Relaxed surfaces of Ba4TiIr2O12 (R-3m)

Miller indices refer to the conventional cell with roughly a = 5.8 Å, c = 28.4 Å. A slab's termination, or an adsorbate's site, needn't be the most stable one. Unless it was free, the lattice is the bulk crystal's, which may come from another functional.

A (0001) slab (8 Ba, 4 Ir, 24 O and 2 Ti atoms), relaxed in r2SCAN:
38
Lattice="5.8411 0 0 -2.9205 5.0585 0 0 0 32.6669" pbc="T T F"
O -1.405 2.561 7.992
O 1.405 2.561 7.992
O 0 4.995 7.992
Ba 0 0 8.129
Ir 0 3.372 8.854
Ba 2.921 1.686 10.297
O 0 1.832 10.262
O -1.334 4.143 10.262
O 1.334 4.143 10.262
Ti 0 3.372 11.473
O -1.323 2.608 12.732
O 1.323 2.608 12.732
O 0 4.9 12.732
Ba 0 0 12.818
Ir 0 3.372 14.099
Ba 2.921 1.686 15.102
O 0 1.787 15.052
O -1.373 4.165 15.052
O 1.373 4.165 15.052
O 1.548 0.894 17.615
O 4.293 0.894 17.615
O 2.921 3.271 17.615
Ba 0 3.372 17.565
Ir 2.921 1.686 18.568
Ba 0 0 19.849
O 2.921 0.158 19.935
O 1.597 2.45 19.935
O 4.244 2.45 19.935
Ti 2.921 1.686 21.194
O 1.586 0.916 22.405
O 4.255 0.916 22.405
O 2.921 3.227 22.405
Ba 0 3.372 22.37
Ir 2.921 1.686 23.813
Ba 0 0 24.538
O 2.921 0.064 24.675
O 1.515 2.497 24.675
O 4.326 2.497 24.675

A (10-11) slab (12 Ba, 6 Ir, 36 O and 3 Ti atoms), relaxed in r2SCAN:
57
Lattice="5.8411 0 0 -2.9205 9.8228 0 0 0 29.5326" pbc="T T F"
O 2.921 5.487 8.021
Ba 0 5.683 8.103
O -1.519 7.924 8.442
O 1.519 7.924 8.442
O 2.921 0.658 8.901
Ba 0 0.608 8.995
O 1.558 3.126 9.253
O 4.284 3.126 9.253
Ir 2.921 7.079 9.309
Ti 2.921 4.426 9.596
Ir 2.921 1.924 10.241
O -1.594 5.842 10.25
O 1.594 5.842 10.25
O 2.921 8.252 10.755
Ba 0 8.35 10.906
O 1.542 1.128 11.198
O 4.3 1.128 11.198
O 2.921 3.542 11.456
Ba 0 3.543 11.661
Ba 2.921 6.266 12.826
O 0 6.3 13.042
O -1.375 8.71 13.381
O 1.375 8.71 13.381
Ba 2.921 1.544 13.731
O 0 1.569 13.805
O 1.325 3.995 14.221
O 4.516 3.995 14.221
Ir 0 7.915 14.325
Ti 0 5.343 14.764
Ir 0 2.771 15.203
O -1.326 6.692 15.307
O 1.326 6.692 15.307
O 0 9.118 15.722
Ba 2.921 9.143 15.796
O 1.375 1.977 16.147
O 4.466 1.977 16.147
O 0 4.386 16.487
Ba 2.921 4.421 16.701
Ba 0 7.145 17.867
O 2.921 7.145 18.072
O -1.541 9.558 18.33
O 1.541 9.558 18.33
Ba 0 2.337 18.621
O 2.921 2.436 18.773
O 1.594 4.846 19.278
O 4.247 4.846 19.278
Ir 2.921 8.763 19.287
Ti 2.921 6.261 19.932
Ir 2.921 3.608 20.219
O -1.557 7.561 20.275
O 1.557 7.561 20.275
Ba 2.921 0.257 20.533
O 0 0.206 20.627
O 1.519 2.763 21.086
O 4.322 2.763 21.086
Ba 0 5.004 21.425
O 2.921 5.2 21.507
